Relaxed structures: Fm-3m KCl(100) on Fm-3m SnTe(100)

1 cell of KCl(100) on 1 of SnTe(100), with [01-1] along [011]; the film is strained by +1.6% and +1.6% in the plane and −0.1% along its normal. The learned potential PET-MAD placed the film on the substrate, for up to three pairs of terminations. DFT then relaxed up to 6 Å on each side of the interface, with the rest of the substrate held and the rest of the film rigid, and the same atoms of each slab alone.

The interface (6 Cl, 6 K, 7 Sn and 7 Te atoms), relaxed in r2SCAN+rVV10:
26
Lattice="4.4811 0 0 0 4.4811 0 0 0 51.2" pbc="T T F"
Te 2.231 2.232 6.639
Sn 0 0.02 6.744
Sn 2.232 2.244 9.661
Te 4.465 4.472 9.727
Sn 0 0 12.961
Te 2.24 2.24 12.961
Te 0 0 16.129
Sn 2.24 2.24 16.129
Sn 0 0 19.298
Te 2.24 2.24 19.298
Sn 2.232 2.254 22.531
Te 4.472 4.456 22.51
Sn 4.464 0.054 25.54
Te 2.228 2.197 25.576
Cl 4.441 0.204 28.963
K 2.199 2.452 29.034
K 4.436 0.208 32.092
Cl 2.195 2.449 32.117
Cl 4.427 0.218 35.212
K 2.186 2.459 35.212
K 4.427 0.218 38.328
Cl 2.186 2.459 38.328
Cl 4.421 0.216 41.445
K 2.197 2.466 41.447
K 4.427 0.218 44.54
Cl 2.185 2.456 44.558

The strained slab of Fm-3m KCl(100) alone (6 Cl and 6 K atoms), relaxed in r2SCAN+rVV10:
12
Lattice="4.4811 0 0 0 4.4811 0 0 0 28.8" pbc="T T F"
Cl 4.419 0.209 6.618
K 2.181 2.443 6.642
K 4.428 0.22 9.716
Cl 2.186 2.464 9.723
Cl 4.422 0.226 12.837
K 2.181 2.466 12.837
K 4.422 0.226 15.953
Cl 2.181 2.466 15.953
Cl 4.416 0.224 19.07
K 2.192 2.474 19.072
K 4.422 0.226 22.164
Cl 2.18 2.464 22.182
